Relaxed point defects in Si3Ge20 (Pm-3n)

Each is one defect in a periodic cell, named by the atoms that it adds and removes. Nearby atoms may have rearranged, and its site needn't be the most stable one. Unless it was free, the lattice is the bulk crystal's, which may come from another functional.

One Si vacancy (Ge80Si11, charge +1, atomic moments summing to 0.5 μB), relaxed in r2SCAN:
91
Lattice="10.5156 10.5156 0 10.5156 0 -10.5156 0 10.5156 -10.5156" pbc="T T T"
Ge 15.757 17.018 -19.052
Ge 19.067 19.106 -19.083
Ge 15.794 14.543 -19.047
Ge 12.421 12.381 -18.938
Ge 9.171 10.525 -17.723
Ge 13.873 13.861 -17.691
Ge 17.675 17.7 -17.693
Ge 11.627 10.517 -17.391
Ge 12.494 15.782 -17.012
Ge 19.058 15.799 -17.012
Si 7.76 10.528 -15.772
Ge 17.163 12.54 -15.774
Ge 14.72 12.598 -15.776
Ge 14.489 19.03 -15.773
Ge 16.949 19.025 -15.771
Ge 12.492 15.78 -14.535
Ge 19.056 15.797 -14.532
Ge 11.627 10.514 -14.159
Ge 13.871 13.859 -13.86
Ge 13.84 7.135 -13.821
Ge 7.157 7.183 -13.849
Ge 9.172 10.522 -13.822
Ge 7.179 13.858 -13.849
Ge 17.75 13.865 -13.812
Ge 13.822 17.705 -13.821
Si 10.516 5.259 -13.129
Si 10.519 15.777 -13.129
Ge 12.405 8.659 -12.609
Ge 12.421 12.381 -12.613
Ge 8.549 8.59 -12.46
Ge 8.564 12.455 -12.46
Ge 15.792 14.542 -12.501
Ge 15.754 17.018 -12.492
Ge 19.125 12.454 -12.418
Ge 12.451 19.102 -12.392
Ge 10.509 7.282 -11.808
Ge 10.528 13.756 -11.807
Ge 10.535 3.276 -11.711
Ge 10.52 17.762 -11.709
Ge 13.758 9.283 -10.608
Ge 13.765 11.748 -10.617
Si 5.233 7.902 -10.503
Si 15.749 7.901 -10.526
Ge 7.228 9.293 -10.524
Ge 17.744 9.293 -10.504
Ge 7.236 11.764 -10.518
Ge 17.752 11.764 -10.512
Si 5.252 13.138 -10.494
Si 15.768 13.138 -10.539
Ge 3.242 9.283 -10.422
Ge 3.249 11.749 -10.418
Ge 10.522 7.247 -9.322
Ge 10.537 13.793 -9.32
Ge 10.528 3.241 -9.226
Ge 10.512 17.798 -9.222
Ge 8.565 1.942 -8.571
Ge 8.603 8.603 -8.623
Ge 12.454 8.588 -8.638
Ge 12.462 12.439 -8.648
Ge 8.612 12.455 -8.614
Ge 5.261 4.013 -8.543
Ge 5.267 6.49 -8.545
Ge 1.893 8.658 -8.422
Si 10.522 5.263 -7.902
Si 10.519 15.776 -7.901
Ge 9.324 10.526 -7.288
Ge 11.787 10.514 -7.285
Ge 7.179 3.346 -7.181
Ge 3.328 7.137 -7.208
Ge 7.222 7.186 -7.22
Ge 13.824 7.191 -7.21
Ge 13.845 13.824 -7.209
Ge 7.237 13.867 -7.219
Ge 1.975 5.22 -6.498
Ge 8.541 5.258 -6.497
Ge 3.992 1.993 -5.259
Ge 6.45 2.018 -5.258
Ge 4.244 8.278 -5.256
Ge 6.673 8.537 -5.257
Si 13.128 10.507 -5.258
Si 8.007 10.553 -5.256
Ge 1.974 5.218 -4.018
Ge 8.54 5.257 -4.016
Ge 3.328 3.308 -3.309
Ge 7.22 7.185 -3.295
Ge 9.322 10.523 -3.226
Ge 11.784 10.512 -3.23
Ge 5.26 4.012 -1.973
Ge 5.266 6.488 -1.97
Ge 1.945 1.923 -1.87
Ge 8.6 8.601 -1.89

One Si vacancy (Ge80Si11, charge -1, atomic moments summing to 0.6 μB), loosely relaxed in r2SCAN:
91
Lattice="10.5156 10.5156 0 10.5156 0 -10.5156 0 10.5156 -10.5156" pbc="T T T"
Ge 15.755 17.001 -19.058
Ge 19.058 19.103 -19.093
Ge 15.781 14.517 -19.012
Ge 12.425 12.384 -18.921
Ge 9.156 10.52 -17.732
Ge 17.674 17.693 -17.697
Ge 13.919 13.757 -17.587
Ge 11.599 10.503 -17.378
Ge 12.523 15.729 -17.012
Ge 19.064 15.794 -17.014
Si 7.752 10.526 -15.771
Ge 14.661 12.171 -15.772
Ge 17.111 12.513 -15.773
Ge 14.486 19.017 -15.772
Ge 16.948 19.017 -15.771
Ge 12.52 15.728 -14.537
Ge 19.063 15.792 -14.53
Ge 11.597 10.512 -14.17
Ge 13.917 13.759 -13.959
Ge 13.9 7.259 -13.94
Ge 7.157 7.175 -13.845
Ge 9.156 10.519 -13.811
Ge 7.175 13.867 -13.843
Ge 17.752 13.853 -13.833
Ge 13.824 17.68 -13.823
Si 10.536 5.271 -13.138
Si 10.535 15.762 -13.134
Ge 12.409 8.645 -12.627
Ge 12.425 12.389 -12.625
Ge 8.541 8.587 -12.45
Ge 8.553 12.456 -12.455
Ge 15.781 14.516 -12.533
Ge 15.753 17 -12.486
Ge 19.129 12.458 -12.427
Ge 12.458 19.093 -12.397
Ge 10.513 7.287 -11.805
Ge 10.527 13.748 -11.801
Ge 10.54 3.282 -11.72
Ge 10.526 17.755 -11.717
Ge 13.752 9.277 -10.617
Ge 13.759 11.747 -10.619
Si 5.231 7.89 -10.488
Si 15.746 7.89 -10.541
Ge 7.227 9.286 -10.508
Ge 17.742 9.286 -10.519
Ge 7.233 11.765 -10.507
Ge 17.749 11.764 -10.522
Si 5.247 13.145 -10.487
Si 15.763 13.144 -10.545
Ge 3.236 9.275 -10.415
Ge 3.242 11.747 -10.415
Ge 10.528 7.24 -9.315
Ge 10.541 13.798 -9.311
Ge 10.531 3.231 -9.23
Ge 10.515 17.801 -9.226
Ge 8.556 1.94 -8.576
Ge 8.609 8.595 -8.608
Ge 12.462 8.579 -8.634
Ge 12.468 12.447 -8.641
Ge 8.615 12.459 -8.603
Ge 5.258 4.031 -8.546
Ge 5.259 6.514 -8.504
Ge 1.897 8.638 -8.408
Si 10.539 5.248 -7.897
Si 10.538 15.788 -7.892
Ge 9.325 10.526 -7.278
Ge 11.792 10.513 -7.285
Ge 7.177 3.352 -7.186
Ge 7.226 7.194 -7.196
Ge 13.825 7.168 -7.208
Ge 7.237 13.856 -7.197
Ge 13.842 13.853 -7.209
Ge 3.385 7.254 -7.097
Ge 2.01 5.287 -6.497
Ge 8.55 5.262 -6.498
Ge 3.985 2.009 -5.259
Ge 6.447 2.024 -5.257
Ge 6.603 8.54 -5.256
Ge 4.146 8.802 -5.265
Si 7.99 10.537 -5.257
Si 13.137 10.509 -5.258
Ge 2.009 5.288 -4.02
Ge 8.548 5.261 -4.015
Ge 3.324 3.339 -3.31
Ge 7.223 7.194 -3.316
Ge 9.323 10.524 -3.237
Ge 11.789 10.512 -3.23
Ge 5.254 4.03 -1.969
Ge 5.255 6.514 -2.012
Ge 1.952 1.931 -1.878
Ge 8.607 8.594 -1.904

One Si vacancy (Ge80Si11, charge -3, atomic moments summing to 0.6 μB), loosely relaxed in r2SCAN:
91
Lattice="10.5156 10.5156 0 10.5156 0 -10.5156 0 10.5156 -10.5156" pbc="T T T"
Ge 15.763 17.007 -19.054
Ge 19.082 19.113 -19.093
Ge 12.438 12.384 -18.956
Ge 15.775 14.524 -19.021
Ge 9.261 10.521 -17.743
Ge 17.687 17.702 -17.7
Ge 13.911 13.779 -17.591
Ge 11.744 10.5 -17.38
Ge 12.517 15.739 -17.014
Ge 19.056 15.787 -17.017
Si 7.835 10.524 -15.771
Ge 14.53 12.152 -15.77
Ge 17.014 12.512 -15.773
Ge 14.506 19.027 -15.772
Ge 16.98 19.037 -15.771
Ge 12.515 15.738 -14.533
Ge 19.056 15.786 -14.527
Ge 11.737 10.514 -14.167
Ge 13.91 13.782 -13.954
Ge 13.895 7.249 -13.948
Ge 7.17 7.185 -13.843
Ge 9.257 10.521 -13.798
Ge 17.734 13.849 -13.843
Ge 7.179 13.855 -13.839
Ge 13.828 17.685 -13.828
Si 10.529 5.266 -13.139
Si 10.526 15.766 -13.141
Ge 12.42 8.638 -12.591
Ge 12.437 12.389 -12.589
Ge 8.571 12.448 -12.454
Ge 15.775 14.523 -12.526
Ge 15.762 17.006 -12.492
Ge 8.563 8.597 -12.449
Ge 19.125 12.461 -12.437
Ge 12.452 19.092 -12.411
Ge 10.523 7.278 -11.793
Ge 10.537 13.755 -11.793
Ge 10.539 3.28 -11.728
Ge 10.518 17.754 -11.729
Ge 13.759 9.268 -10.596
Ge 13.768 11.747 -10.598
Si 5.24 7.888 -10.497
Si 15.755 7.889 -10.533
Ge 7.237 9.282 -10.506
Ge 17.753 9.282 -10.519
Ge 7.242 11.764 -10.509
Ge 17.76 11.764 -10.519
Si 5.254 13.142 -10.495
Si 15.772 13.141 -10.538
Ge 3.243 9.265 -10.437
Ge 3.251 11.746 -10.435
Ge 10.521 7.24 -9.301
Ge 10.539 13.795 -9.304
Ge 10.541 3.238 -9.238
Ge 10.524 17.79 -9.238
Ge 8.576 1.932 -8.573
Ge 8.598 8.589 -8.591
Ge 12.456 8.578 -8.621
Ge 12.466 12.444 -8.629
Ge 8.609 12.461 -8.593
Ge 5.261 4.026 -8.544
Ge 5.251 6.508 -8.511
Ge 1.908 8.628 -8.445
Si 10.53 5.253 -7.891
Si 10.53 15.782 -7.891
Ge 9.295 10.526 -7.255
Ge 11.774 10.513 -7.274
Ge 7.181 3.341 -7.189
Ge 7.2 7.199 -7.179
Ge 13.83 7.172 -7.202
Ge 7.217 13.851 -7.186
Ge 13.845 13.85 -7.202
Ge 3.382 7.241 -7.091
Ge 2.004 5.28 -6.504
Ge 8.538 5.263 -6.499
Ge 4.004 1.998 -5.259
Ge 6.476 2 -5.257
Ge 6.47 8.538 -5.257
Ge 3.963 8.891 -5.268
Si 7.91 10.526 -5.256
Si 13.139 10.508 -5.258
Ge 2.003 5.283 -4.017
Ge 8.536 5.262 -4.015
Ge 3.326 3.336 -3.317
Ge 7.198 7.2 -3.334
Ge 9.293 10.524 -3.259
Ge 11.772 10.511 -3.242
Ge 5.258 4.026 -1.973
Ge 5.246 6.51 -2.007
Ge 1.95 1.927 -1.89
Ge 8.596 8.587 -1.92

One interstitial Ge atom (Ge81Si12, charge +2), loosely relaxed in r2SCAN:
93
Lattice="10.5156 10.5156 0 10.5156 0 -10.5156 0 10.5156 -10.5156" pbc="T T T"
Ge 10.552 10.919 -20.098
Ge 12.521 12.478 -19.102
Ge 15.811 14.554 -19.052
Ge 19.104 19.1 -19.1
Ge 15.78 17.029 -19.045
Ge 9.271 10.503 -17.696
Ge 11.796 10.484 -17.695
Ge 17.697 17.712 -17.676
Ge 13.903 13.891 -17.648
Ge 12.526 15.798 -16.983
Ge 19.061 15.799 -17.004
Ge 17.054 12.525 -15.765
Ge 14.535 19.06 -15.765
Ge 17.005 19.062 -15.757
Si 13.222 10.519 -15.705
Si 7.85 10.552 -15.701
Ge 14.585 12.514 -15.743
Ge 12.519 15.787 -14.513
Ge 19.062 15.8 -14.53
Ge 7.201 7.208 -13.836
Ge 13.854 7.191 -13.836
Ge 9.3 10.541 -13.761
Ge 11.774 10.526 -13.761
Ge 7.215 13.877 -13.828
Ge 13.868 13.863 -13.832
Ge 17.725 13.875 -13.837
Ge 13.859 17.715 -13.834
Si 10.533 5.288 -13.153
Si 10.534 15.789 -13.13
Ge 19.12 12.469 -12.452
Ge 15.798 14.559 -12.498
Ge 15.788 17.032 -12.498
Ge 8.6 8.604 -12.435
Ge 12.463 8.59 -12.439
Ge 8.61 12.479 -12.439
Ge 12.467 12.463 -12.434
Ge 12.457 19.108 -12.445
Ge 10.545 3.291 -11.78
Ge 10.528 7.262 -11.752
Ge 10.523 17.779 -11.75
Ge 10.541 13.806 -11.745
Si 5.284 7.903 -10.511
Si 15.774 7.902 -10.509
Ge 3.297 9.279 -10.521
Ge 7.266 9.305 -10.508
Ge 13.801 9.29 -10.508
Ge 17.762 9.298 -10.517
Ge 3.329 11.756 -10.539
Ge 7.277 11.776 -10.508
Ge 13.806 11.762 -10.512
Ge 17.752 11.774 -10.537
Si 5.308 13.167 -10.518
Si 15.783 13.17 -10.516
Ge 10.558 3.352 -9.297
Ge 10.53 7.272 -9.276
Ge 10.543 13.792 -9.27
Ge 10.517 17.748 -9.274
Ge 8.578 1.977 -8.596
Ge 1.944 8.569 -8.597
Ge 8.6 8.611 -8.579
Ge 12.46 8.601 -8.577
Ge 8.613 12.464 -8.575
Ge 12.47 12.451 -8.585
Ge 5.28 4.04 -8.531
Ge 5.279 6.514 -8.53
Si 10.528 15.771 -7.875
Si 10.546 5.312 -7.845
Ge 3.345 7.172 -7.182
Ge 7.201 7.217 -7.177
Ge 13.86 7.205 -7.187
Ge 9.299 10.537 -7.239
Ge 11.773 10.529 -7.239
Ge 13.869 13.849 -7.181
Ge 7.215 13.867 -7.187
Ge 7.198 3.397 -7.147
Ge 1.994 5.249 -6.492
Ge 8.564 5.313 -6.467
Ge 4.034 2 -5.253
Ge 4.045 8.516 -5.257
Si 7.91 10.541 -5.252
Si 13.159 10.525 -5.254
Ge 6.504 2.024 -5.238
Ge 6.517 8.552 -5.249
Ge 2.003 5.266 -4.017
Ge 8.548 5.291 -3.995
Ge 3.357 3.348 -3.33
Ge 7.193 7.211 -3.32
Ge 9.297 10.535 -3.265
Ge 11.773 10.522 -3.266
Ge 5.281 4.042 -1.984
Ge 5.267 6.514 -1.98
Ge 1.965 1.938 -1.934
Ge 8.595 8.608 -1.924

One interstitial Ge atom (Ge81Si12, charge -2, atomic moments summing to 0.9 μB), loosely relaxed in r2SCAN:
93
Lattice="10.5156 10.5156 0 10.5156 0 -10.5156 0 10.5156 -10.5156" pbc="T T T"
Ge 12.447 12.481 -19.124
Ge 19.097 19.109 -19.1
Ge 15.778 14.57 -19.028
Ge 15.766 17.025 -19.037
Ge 9.286 10.515 -17.754
Ge 11.768 10.513 -17.781
Ge 13.858 13.842 -17.704
Ge 17.707 17.706 -17.699
Ge 12.505 15.761 -17.025
Ge 19.057 15.776 -17.014
Si 7.896 10.515 -15.764
Si 13.143 10.498 -15.783
Ge 14.542 12.493 -15.774
Ge 17.026 12.501 -15.786
Ge 14.533 19.034 -15.771
Ge 17.017 19.04 -15.766
Ge 12.502 15.76 -14.536
Ge 19.069 15.778 -14.529
Ge 13.836 7.181 -13.85
Ge 17.719 13.84 -13.851
Ge 7.193 7.181 -13.841
Ge 9.265 10.517 -13.768
Ge 11.75 10.504 -13.791
Ge 7.206 13.85 -13.846
Ge 13.849 13.831 -13.846
Ge 13.842 17.689 -13.84
Si 10.539 5.252 -13.12
Si 10.519 15.767 -13.139
Ge 12.438 8.573 -12.455
Ge 19.107 12.437 -12.456
Ge 15.785 14.523 -12.512
Ge 15.775 16.995 -12.509
Ge 8.586 8.576 -12.425
Ge 8.56 12.439 -12.417
Ge 12.443 12.432 -12.45
Ge 12.452 19.085 -12.434
Ge 10.51 13.775 -11.761
Ge 10.506 17.756 -11.757
Ge 10.516 3.289 -11.748
Ge 10.529 7.228 -11.746
Ge 13.174 4.446 -10.544
Si 5.243 7.848 -10.519
Si 15.758 7.878 -10.519
Ge 3.301 9.266 -10.52
Ge 7.225 9.28 -10.519
Ge 13.779 9.259 -10.52
Ge 17.753 9.273 -10.518
Ge 13.787 11.741 -10.523
Ge 3.258 11.805 -10.524
Ge 7.12 11.785 -10.519
Ge 17.757 11.751 -10.52
Si 15.776 13.14 -10.521
Si 5.121 13.294 -10.522
Ge 10.512 3.288 -9.292
Ge 10.528 7.232 -9.287
Ge 10.512 13.776 -9.283
Ge 10.508 17.758 -9.278
Ge 8.589 1.922 -8.582
Ge 1.939 8.572 -8.603
Ge 8.583 8.58 -8.61
Ge 12.441 8.575 -8.585
Ge 8.562 12.443 -8.623
Ge 12.444 12.434 -8.595
Ge 5.268 4.011 -8.53
Ge 5.26 6.482 -8.528
Si 10.54 5.254 -7.917
Si 10.522 15.768 -7.9
Ge 9.265 10.521 -7.271
Ge 11.752 10.507 -7.252
Ge 7.2 3.326 -7.189
Ge 3.325 7.174 -7.198
Ge 7.193 7.182 -7.192
Ge 13.837 7.183 -7.189
Ge 13.85 13.831 -7.196
Ge 7.205 13.854 -7.194
Ge 1.987 5.244 -6.502
Ge 8.551 5.262 -6.509
Ge 4.027 1.977 -5.268
Ge 6.511 1.984 -5.254
Ge 4.017 8.519 -5.267
Ge 6.5 8.524 -5.267
Si 7.893 10.516 -5.273
Si 13.143 10.498 -5.26
Ge 1.989 5.243 -4.012
Ge 8.54 5.26 -4.024
Ge 3.342 3.325 -3.338
Ge 7.19 7.19 -3.334
Ge 9.283 10.513 -3.285
Ge 11.764 10.506 -3.261
Ge 5.264 4.052 -2.014
Ge 5.249 6.507 -2.001
Ge 1.93 1.96 -1.923
Ge 8.582 8.591 -1.935

One interstitial Ge atom (Ge81Si12, charge -4), relaxed in r2SCAN:
93
Lattice="10.5156 10.5156 0 10.5156 0 -10.5156 0 10.5156 -10.5156" pbc="T T T"
Ge 12.448 12.487 -19.122
Ge 19.109 19.117 -19.098
Ge 15.762 14.606 -19.028
Ge 15.765 17.045 -19.027
Ge 9.284 10.548 -17.769
Ge 11.768 10.508 -17.783
Ge 13.85 13.859 -17.722
Ge 17.724 17.714 -17.693
Ge 12.507 15.767 -17.025
Ge 19.067 15.775 -17.008
Si 7.898 10.525 -15.768
Si 13.134 10.499 -15.781
Ge 14.532 12.501 -15.786
Ge 17.018 12.512 -15.803
Ge 14.536 19.044 -15.763
Ge 17.028 19.049 -15.762
Ge 12.497 15.768 -14.534
Ge 19.077 15.785 -14.521
Ge 13.83 7.184 -13.851
Ge 13.841 13.832 -13.85
Ge 17.709 13.847 -13.856
Ge 7.193 7.185 -13.836
Ge 9.267 10.527 -13.769
Ge 11.754 10.504 -13.783
Ge 7.212 13.857 -13.844
Ge 13.843 17.692 -13.832
Si 10.556 5.24 -13.119
Si 10.523 15.773 -13.132
Ge 19.085 12.439 -12.463
Ge 15.778 14.529 -12.515
Ge 15.779 16.999 -12.505
Ge 8.591 8.583 -12.424
Ge 12.438 8.57 -12.448
Ge 8.56 12.447 -12.413
Ge 12.437 12.438 -12.448
Ge 12.455 19.093 -12.43
Ge 10.495 3.282 -11.774
Ge 10.512 13.79 -11.758
Ge 10.511 17.753 -11.753
Ge 10.53 7.22 -11.741
Ge 13.182 4.43 -10.582
Si 5.244 7.852 -10.519
Si 15.756 7.882 -10.517
Ge 3.314 9.284 -10.518
Ge 7.223 9.298 -10.523
Ge 13.78 9.26 -10.517
Ge 17.757 9.266 -10.52
Ge 13.787 11.745 -10.524
Ge 17.751 11.745 -10.509
Ge 3.247 11.832 -10.529
Ge 7.08 11.819 -10.523
Si 15.778 13.145 -10.523
Si 5.048 13.381 -10.526
Ge 10.599 3.338 -9.325
Ge 10.527 7.237 -9.278
Ge 10.513 13.792 -9.286
Ge 10.511 17.753 -9.281
Ge 8.631 1.969 -8.609
Ge 1.943 8.572 -8.607
Ge 8.583 8.592 -8.611
Ge 12.441 8.583 -8.581
Ge 12.44 12.442 -8.6
Ge 8.558 12.454 -8.633
Ge 5.271 4.015 -8.53
Ge 5.261 6.485 -8.533
Si 10.549 5.254 -7.907
Si 10.525 15.772 -7.905
Ge 9.259 10.536 -7.271
Ge 11.75 10.518 -7.251
Ge 7.21 3.325 -7.203
Ge 3.327 7.175 -7.202
Ge 7.192 7.188 -7.198
Ge 13.834 7.193 -7.182
Ge 13.849 13.834 -7.196
Ge 7.204 13.869 -7.208
Ge 1.983 5.25 -6.503
Ge 8.553 5.27 -6.514
Ge 4.026 1.982 -5.266
Ge 6.514 1.991 -5.254
Ge 4.015 8.526 -5.268
Ge 6.504 8.531 -5.272
Si 7.884 10.527 -5.276
Si 13.136 10.501 -5.256
Ge 1.991 5.245 -4.01
Ge 8.55 5.261 -4.027
Ge 3.344 3.345 -3.332
Ge 7.198 7.194 -3.339
Ge 9.287 10.524 -3.289
Ge 11.774 10.525 -3.245
Ge 5.259 4.082 -2.026
Ge 5.239 6.52 -2.002
Ge 1.925 2.017 -1.911
Ge 8.593 8.593 -1.943

One interstitial Ge atom (Ge81Si12, charge -1, atomic moments summing to 1.4 μB), loosely relaxed in r2SCAN:
93
Lattice="10.5156 10.5156 0 10.5156 0 -10.5156 0 10.5156 -10.5156" pbc="T T T"
Ge 12.443 12.454 -19.108
Ge 19.099 19.106 -19.102
Ge 15.781 14.551 -19.03
Ge 15.772 17.013 -19.039
Ge 9.277 10.523 -17.764
Ge 11.757 10.505 -17.768
Ge 13.855 13.832 -17.702
Ge 17.704 17.71 -17.698
Ge 12.502 15.755 -17.023
Ge 19.051 15.78 -17.01
Si 7.889 10.519 -15.771
Si 13.142 10.498 -15.778
Ge 14.542 12.491 -15.775
Ge 17.024 12.502 -15.783
Ge 14.528 19.034 -15.78
Ge 17.008 19.041 -15.769
Ge 12.502 15.755 -14.538
Ge 19.051 15.78 -14.53
Ge 7.205 13.843 -13.852
Ge 7.183 7.188 -13.84
Ge 13.839 7.17 -13.846
Ge 9.271 10.517 -13.779
Ge 11.754 10.494 -13.785
Ge 13.85 13.828 -13.847
Ge 17.711 13.844 -13.848
Ge 13.836 17.687 -13.846
Si 10.521 5.249 -13.136
Si 10.515 15.763 -13.146
Ge 19.107 12.444 -12.462
Ge 15.781 14.527 -12.505
Ge 15.766 17.004 -12.505
Ge 8.578 8.588 -12.434
Ge 12.438 8.561 -12.449
Ge 8.576 12.444 -12.436
Ge 12.451 12.425 -12.448
Ge 12.441 19.086 -12.447
Ge 10.525 3.271 -11.756
Ge 10.507 7.233 -11.755
Ge 10.521 13.774 -11.761
Ge 10.507 17.75 -11.756
Ge 13.216 4.742 -10.522
Si 5.244 7.882 -10.519
Si 15.766 7.872 -10.519
Ge 13.784 9.248 -10.518
Ge 3.275 9.275 -10.52
Ge 7.231 9.291 -10.517
Ge 17.759 9.275 -10.519
Ge 13.791 11.728 -10.521
Ge 3.257 11.783 -10.521
Ge 7.189 11.778 -10.516
Ge 17.768 11.752 -10.524
Si 15.784 13.13 -10.522
Si 5.201 13.219 -10.519
Ge 10.526 3.275 -9.29
Ge 10.507 7.232 -9.284
Ge 10.523 13.776 -9.284
Ge 10.507 17.752 -9.278
Ge 8.59 1.935 -8.586
Ge 1.927 8.574 -8.592
Ge 8.578 8.586 -8.601
Ge 12.437 8.562 -8.589
Ge 8.581 12.447 -8.602
Ge 12.451 12.427 -8.594
Ge 5.266 4.013 -8.536
Ge 5.25 6.49 -8.533
Si 10.522 5.251 -7.901
Si 10.519 15.765 -7.893
Ge 9.272 10.517 -7.26
Ge 11.754 10.497 -7.253
Ge 7.196 3.332 -7.194
Ge 3.319 7.173 -7.195
Ge 7.182 7.188 -7.195
Ge 13.836 7.17 -7.195
Ge 13.853 13.828 -7.195
Ge 7.209 13.851 -7.189
Ge 1.987 5.238 -6.501
Ge 8.535 5.267 -6.504
Ge 4.027 1.976 -5.266
Ge 6.508 1.984 -5.262
Ge 4.011 8.519 -5.263
Ge 6.491 8.526 -5.265
Si 7.886 10.52 -5.269
Si 13.144 10.497 -5.263
Ge 1.987 5.24 -4.016
Ge 8.531 5.262 -4.025
Ge 3.338 3.317 -3.339
Ge 7.184 7.192 -3.336
Ge 9.276 10.514 -3.282
Ge 11.756 10.5 -3.273
Ge 5.265 4.03 -2.009
Ge 5.254 6.492 -1.998
Ge 1.927 1.933 -1.936
Ge 8.584 8.586 -1.936

One interstitial Ge atom (Ge81Si12, charge -3, atomic moments summing to 0.4 μB), loosely relaxed in r2SCAN:
93
Lattice="10.5156 10.5156 0 10.5156 0 -10.5156 0 10.5156 -10.5156" pbc="T T T"
Ge 12.454 12.5 -19.126
Ge 19.106 19.119 -19.105
Ge 15.785 14.595 -19.016
Ge 15.767 17.044 -19.032
Ge 9.285 10.542 -17.768
Ge 11.771 10.52 -17.782
Ge 13.857 13.857 -17.704
Ge 17.714 17.723 -17.696
Ge 12.502 15.771 -17.022
Ge 19.061 15.79 -17.01
Si 7.899 10.525 -15.766
Si 13.133 10.492 -15.779
Ge 14.533 12.494 -15.778
Ge 17.018 12.506 -15.793
Ge 14.536 19.046 -15.77
Ge 17.025 19.054 -15.761
Ge 12.499 15.769 -14.535
Ge 19.062 15.781 -14.526
Ge 17.698 13.848 -13.855
Ge 7.192 7.188 -13.839
Ge 13.83 7.181 -13.849
Ge 9.265 10.524 -13.766
Ge 11.75 10.507 -13.782
Ge 13.836 13.832 -13.849
Ge 7.21 13.856 -13.847
Ge 13.842 17.698 -13.839
Si 10.539 5.248 -13.123
Si 10.523 15.775 -13.132
Ge 12.438 8.572 -12.452
Ge 19.085 12.438 -12.474
Ge 15.767 14.533 -12.514
Ge 15.774 17.003 -12.508
Ge 8.59 8.581 -12.423
Ge 8.557 12.448 -12.411
Ge 12.436 12.437 -12.444
Ge 12.454 19.098 -12.432
Ge 10.485 3.274 -11.77
Ge 10.51 13.788 -11.756
Ge 10.509 17.76 -11.756
Ge 10.531 7.224 -11.744
Ge 13.217 4.447 -10.564
Si 5.244 7.852 -10.518
Si 15.758 7.883 -10.523
Ge 3.308 9.276 -10.521
Ge 7.222 9.295 -10.523
Ge 13.782 9.265 -10.524
Ge 17.76 9.271 -10.525
Ge 13.788 11.748 -10.522
Ge 3.257 11.817 -10.52
Ge 7.086 11.811 -10.52
Ge 17.76 11.753 -10.512
Si 15.78 13.148 -10.523
Si 5.062 13.368 -10.522
Ge 10.588 3.335 -9.329
Ge 10.53 7.243 -9.283
Ge 10.511 13.788 -9.284
Ge 10.512 17.759 -9.283
Ge 8.626 1.961 -8.606
Ge 1.94 8.579 -8.604
Ge 8.584 8.592 -8.614
Ge 12.444 8.589 -8.586
Ge 12.443 12.443 -8.595
Ge 8.557 12.452 -8.631
Ge 5.271 4.014 -8.53
Ge 5.262 6.483 -8.531
Si 10.539 5.263 -7.91
Si 10.524 15.776 -7.906
Ge 9.262 10.535 -7.272
Ge 11.752 10.518 -7.25
Ge 7.207 3.322 -7.203
Ge 3.327 7.178 -7.202
Ge 7.195 7.188 -7.199
Ge 13.835 7.196 -7.186
Ge 13.852 13.837 -7.195
Ge 7.21 13.866 -7.193
Ge 1.985 5.25 -6.506
Ge 8.549 5.265 -6.515
Ge 4.03 1.986 -5.264
Ge 6.517 1.991 -5.254
Ge 4.015 8.521 -5.267
Ge 6.503 8.525 -5.27
Si 7.889 10.522 -5.278
Si 13.144 10.508 -5.261
Ge 1.988 5.247 -4.014
Ge 8.549 5.261 -4.028
Ge 3.343 3.338 -3.331
Ge 7.195 7.19 -3.339
Ge 9.283 10.522 -3.291
Ge 11.769 10.524 -3.257
Ge 5.262 4.078 -2.021
Ge 5.24 6.516 -2.001
Ge 1.927 1.98 -1.908
Ge 8.588 8.591 -1.947
